Relaxed structures: Pbcn W2C(101) on Imm2 SrSi6N8(110)

2 cells of W2C(101) on 3 of SrSi6N8(110), with [11-1] along [1-13]; the film is strained by +2.9% and +0.2% in the plane and −0.9% along its normal. The learned potential PET-MAD placed the film on the substrate, for up to three pairs of terminations. DFT then relaxed up to 6 Å on each side of the interface, with the rest of the substrate held and the rest of the film rigid, and the same atoms of each slab alone.

The interface (28 C, 96 N, 72 Si, 12 Sr and 56 W atoms), relaxed in r2SCAN+rVV10:
264
Lattice="-7.21 -6.0773 0 7.21 -6.0773 0 0 0 50.4" pbc="T T F"
N -4.198 -8.138 6.915
N 0.608 -8.138 6.915
N -1.795 -2.061 6.915
Si 0.483 -9.747 7.179
Si -1.921 -3.67 7.179
Si 2.886 -3.67 7.179
Si -4.944 -7.189 8.037
Si -0.137 -7.189 8.037
Si 4.67 -7.189 8.037
N -1.733 -7.263 8.352
N 3.074 -7.263 8.352
N 0.67 -1.186 8.352
N 0.265 -10.418 8.684
N -2.138 -4.341 8.684
N 2.669 -4.341 8.684
Si -0.004 -12.036 9.164
Si -2.408 -5.958 9.164
Si 2.399 -5.958 9.164
N -4.128 -6.273 9.26
N 0.678 -6.273 9.26
N 5.485 -6.273 9.26
Sr -2.336 -9.174 10.064
Sr 2.47 -9.174 10.064
Sr 0.067 -3.097 10.064
Si -4.858 -6.547 10.844
Si -0.052 -6.547 10.844
Si 4.755 -6.547 10.844
N -6.548 -6.138 10.78
N -1.741 -6.138 10.78
N 3.066 -6.138 10.78
N -4.544 -8.139 11.279
N 0.263 -8.139 11.279
N -2.141 -2.062 11.279
N -4.153 -5.342 11.916
N 0.654 -5.342 11.916
N 5.46 -5.342 11.916
Si -0.089 -11.807 12.266
Si -2.493 -5.73 12.266
Si 2.314 -5.73 12.266
Si -0.054 -8.809 12.774
Si -2.457 -2.732 12.774
Si 2.349 -2.732 12.774
N 0.646 -10.397 12.94
N -1.757 -4.319 12.94
N 3.05 -4.319 12.94
N -1.757 -8.961 13.124
N 3.05 -8.961 13.124
N 0.646 -2.883 13.124
Si -4.861 -4.471 13.29
Si -0.054 -4.471 13.29
Si 4.753 -4.471 13.29
Si -2.495 -7.538 13.794
Si 2.312 -7.538 13.794
Si -0.091 -1.461 13.794
N -4.156 -7.938 14.133
N 0.65 -7.938 14.133
N -1.753 -1.86 14.133
N -4.539 -5.156 14.781
N 0.268 -5.156 14.781
N 5.074 -5.156 14.781
Si -4.861 -6.739 15.214
Si -0.054 -6.739 15.214
Si 4.753 -6.739 15.214
N -1.757 -7.109 15.306
N 3.05 -7.109 15.306
N 0.646 -1.032 15.306
Sr 0 -10.174 16.03
Sr -2.404 -4.097 16.03
Sr 2.403 -4.097 16.03
Si -2.457 -7.531 16.846
Si 2.349 -7.531 16.846
N -4.16 -7.162 16.753
N 0.646 -7.162 16.753
N 5.453 -7.162 16.753
Si -0.054 -1.454 16.846
N -2.136 -9.114 17.279
N 2.671 -9.114 17.279
N 0.268 -3.037 17.279
N -6.56 -6.333 17.927
N -1.753 -6.333 17.927
N 3.054 -6.333 17.927
Si -4.898 -6.732 18.266
Si -0.092 -6.732 18.266
Si 4.715 -6.732 18.266
Si -2.457 -9.8 18.77
Si 2.349 -9.8 18.77
Si -0.054 -3.722 18.77
N -4.16 -5.31 18.936
N 0.646 -5.31 18.936
N 5.453 -5.31 18.936
N 0.646 -9.951 19.12
N -1.757 -3.874 19.12
N 3.05 -3.874 19.12
Si -0.054 -11.539 19.286
Si -2.457 -5.461 19.286
Si 2.349 -5.461 19.286
Si -0.092 -8.528 19.79
Si -2.495 -2.451 19.79
Si 2.312 -2.451 19.79
N -1.753 -8.928 20.129
N 3.054 -8.928 20.129
N 0.65 -2.851 20.129
N -6.942 -6.146 20.777
N -2.136 -6.146 20.777
N 2.671 -6.146 20.777
Si -2.457 -7.729 21.21
Si 2.349 -7.729 21.21
Si -0.054 -1.652 21.21
N -4.16 -8.099 21.302
N 0.646 -8.099 21.302
N -1.757 -2.022 21.302
Sr -4.807 -5.087 22.026
Sr 0 -5.087 22.026
Sr 4.807 -5.087 22.026
N -1.757 -8.152 22.749
N 3.05 -8.152 22.749
N 0.646 -2.075 22.749
Si -0.054 -8.522 22.842
Si -2.457 -2.444 22.842
Si 2.349 -2.444 22.842
N 0.268 -10.105 23.275
N -2.136 -4.028 23.275
N 2.671 -4.028 23.275
N -4.156 -7.323 23.923
N 0.65 -7.323 23.923
N 5.457 -7.323 23.923
Si -2.495 -7.723 24.262
Si 2.312 -7.723 24.262
Si -0.092 -1.646 24.262
Si -0.054 -10.79 24.766
Si -2.457 -4.713 24.766
Si 2.349 -4.713 24.766
N -6.564 -6.3 24.932
N -1.757 -6.3 24.932
N 3.05 -6.3 24.932
N -4.16 -4.864 25.116
N 0.646 -4.864 25.116
N 5.453 -4.864 25.116
Si -4.861 -6.452 25.282
Si -0.054 -6.452 25.282
Si 4.753 -6.452 25.282
Si -2.455 -9.51 25.842
Si -0.098 -3.441 25.777
Si 2.333 -9.558 25.869
N -1.741 -3.879 26.15
N 3.084 -3.816 26.134
N 0.646 -9.916 26.17
N 4.983 -7.221 26.75
N -4.454 -7.067 26.737
N 0.165 -7.14 26.803
Si 2.381 -2.558 27.142
N 0.745 -3.104 27.214
Si -0.022 -8.741 27.298
Si -2.456 -2.719 27.283
N -1.719 -9.155 27.425
N 3.089 -9.359 27.456
Sr 2.075 -5.839 27.802
Sr -2.288 -6.095 27.91
Sr 6.642 -5.847 28.081
N -4.08 -8.528 28.736
N -1.666 -3.057 28.794
Si 0.11 -3.046 28.845
Si -2.651 -9.457 28.916
N 0.719 -9.06 28.876
N 4.199 -5.045 28.899
Si 2.342 -9.779 29.005
N 0.567 -1.503 29.331
Si -5.039 -7.267 29.506
N -4.748 -5.441 29.521
N 0.729 -4.487 29.506
N 3.153 -8.889 30.24
N -1.67 -9.162 30.292
Si -0.124 -8.43 30.32
Si 4.197 -5.627 30.421
Si -2.308 -2.583 30.366
N -0.525 -6.755 30.521
N 5.106 -6.978 30.77
Si 0.131 -5.162 30.898
N -4.464 -7.404 31.138
Si -4.661 -5.693 31.362
C 3.932 -4.74 31.94
C 0.58 -9.122 31.951
W 2.625 -3.081 32.034
C -3.099 -4.922 32.07
W 2.679 -9.402 32.153
C 0.618 -3.312 32.224
W -1.537 -9.541 32.355
W -1.532 -6.244 32.423
W -1.487 -3.613 32.511
W 5.531 -6.147 32.624
W 0.722 -11.005 33.345
W 0.71 -5.059 33.545
C -1.473 -7.978 33.739
W 0.683 -7.979 33.729
C 2.193 -6.489 33.716
W 0.659 -1.915 33.732
C -5.051 -6.463 33.805
C -1.465 -1.882 33.791
W 3.6 -4.945 34.046
W -3.587 -7.989 34.083
W 3.647 -7.974 34.132
W -3.596 -4.996 34.196
W -1.252 -6.455 35.22
W -1.253 -9.454 35.338
W 5.998 -6.435 35.263
W -1.244 -3.346 35.399
C 0.212 -10.975 35.488
C 0.215 -4.934 35.54
C 3.821 -3.392 35.542
C -3.377 -3.387 35.596
W 1.69 -9.485 35.783
W 1.691 -3.407 35.834
W -5.522 -6.385 35.88
W 1.751 -6.393 35.883
W -3.229 -4.968 36.992
W 3.956 -4.963 36.973
W -3.244 -7.966 37.073
W 3.957 -7.956 37.059
C 1.83 -7.993 37.285
C -1.748 -6.435 37.291
C 5.463 -6.435 37.291
C 1.83 -1.915 37.285
W -0.275 -11.009 37.6
W -0.308 -7.984 37.551
W -0.275 -4.932 37.6
W -0.308 -1.907 37.551
W -5.25 -6.454 38.719
W 1.96 -6.454 38.719
W 1.996 -9.48 38.756
W 1.996 -3.403 38.756
C -0.159 -9.463 39.016
C -3.749 -4.948 38.989
C 3.461 -4.948 38.989
C -0.159 -3.385 39.016
W -2.305 -9.47 39.314
W -2.281 -6.438 39.346
W 4.929 -6.438 39.346
W -2.305 -3.392 39.314
W -0.027 -11.005 40.441
W -0.027 -4.928 40.441
W -0.026 -8.036 40.554
W -0.026 -1.959 40.554
C -5.783 -6.485 40.726
C 1.427 -6.485 40.726
C -2.165 -7.959 40.825
C -2.165 -1.882 40.825
W -4.308 -4.939 41.005
W 2.902 -4.939 41.005
W -4.279 -8.025 41.119
W 2.931 -8.025 41.119
W -2.012 -9.623 42.113
W -1.929 -6.261 42.104
W 5.281 -6.261 42.104
W -2.012 -3.546 42.113
W 0.982 -9.438 42.561
W 0.982 -3.361 42.561
C -0.459 -10.949 42.703
C 3.133 -9.476 42.659
W -6.25 -6.391 42.675
W 0.96 -6.391 42.675
C -0.459 -4.872 42.703
C 3.133 -3.399 42.659
W -3.995 -5.269 43.44
W 3.216 -5.269 43.44

The strained slab of Pbcn W2C(101) alone (28 C and 56 W atoms), relaxed in r2SCAN+rVV10:
84
Lattice="-7.21 -6.0773 0 7.21 -6.0773 0 0 0 25.6" pbc="T T F"
C -2.853 -4.921 7.037
C 4.357 -4.921 7.037
W 2.794 -9.685 7.339
C 0.698 -9.584 7.272
W 2.794 -3.608 7.339
C 0.698 -3.507 7.272
W -1.346 -9.635 7.631
W -1.346 -3.557 7.631
W -1.622 -6.401 7.735
W 5.588 -6.401 7.735
W 0.699 -11.234 8.64
W 0.699 -5.157 8.64
W 0.741 -8.099 8.75
W 0.741 -2.021 8.75
C -5.011 -6.605 8.849
C 2.199 -6.605 8.849
C -1.4 -8.12 8.959
C -1.4 -2.042 8.959
W -3.556 -8.08 9.139
W 3.654 -8.08 9.139
W -3.569 -5.12 9.136
W 3.641 -5.12 9.136
W -1.187 -6.604 10.367
W 6.024 -6.604 10.367
W -1.238 -9.614 10.456
W -1.238 -3.537 10.456
C -3.364 -3.526 10.644
C 3.846 -3.526 10.644
C 0.261 -11.132 10.655
C 0.261 -5.055 10.655
W 1.741 -9.604 10.905
W 1.741 -3.527 10.905
W -5.474 -6.551 10.99
W 1.736 -6.551 10.99
W -3.213 -5.111 12.077
W 3.997 -5.111 12.077
W -3.2 -8.124 12.177
W 4.01 -8.124 12.177
C 1.875 -8.145 12.392
C -1.703 -6.587 12.398
C 5.507 -6.587 12.398
C 1.875 -2.067 12.392
W -0.23 -11.161 12.707
W -0.264 -8.136 12.658
W -0.23 -5.084 12.707
W -0.264 -2.059 12.658
W -5.206 -6.606 13.826
W 2.005 -6.606 13.826
W 2.041 -9.632 13.863
W 2.041 -3.555 13.863
C -0.114 -9.615 14.123
C -3.705 -5.099 14.096
C 3.505 -5.099 14.096
C -0.114 -3.537 14.123
W -2.261 -9.621 14.421
W -2.261 -3.544 14.421
W -2.236 -6.59 14.453
W 4.974 -6.59 14.453
W 0.018 -11.157 15.548
W 0.018 -5.08 15.548
W 0.019 -8.188 15.661
W 0.019 -2.11 15.661
C -5.739 -6.637 15.833
C 1.471 -6.637 15.833
C -2.12 -8.111 15.932
C -2.12 -2.034 15.932
W -4.263 -5.091 16.112
W 2.947 -5.091 16.112
W -4.235 -8.177 16.226
W 2.975 -8.177 16.226
W -1.968 -9.775 17.22
W -1.885 -6.413 17.21
W 5.325 -6.413 17.21
W -1.968 -3.698 17.22
W 1.026 -9.59 17.668
W 1.026 -3.513 17.668
C -0.414 -11.101 17.81
W -6.206 -6.543 17.782
W 1.004 -6.543 17.782
C -0.414 -5.024 17.81
C -4.033 -3.551 17.766
C 3.177 -3.551 17.766
W -3.95 -5.421 18.547
W 3.26 -5.421 18.547
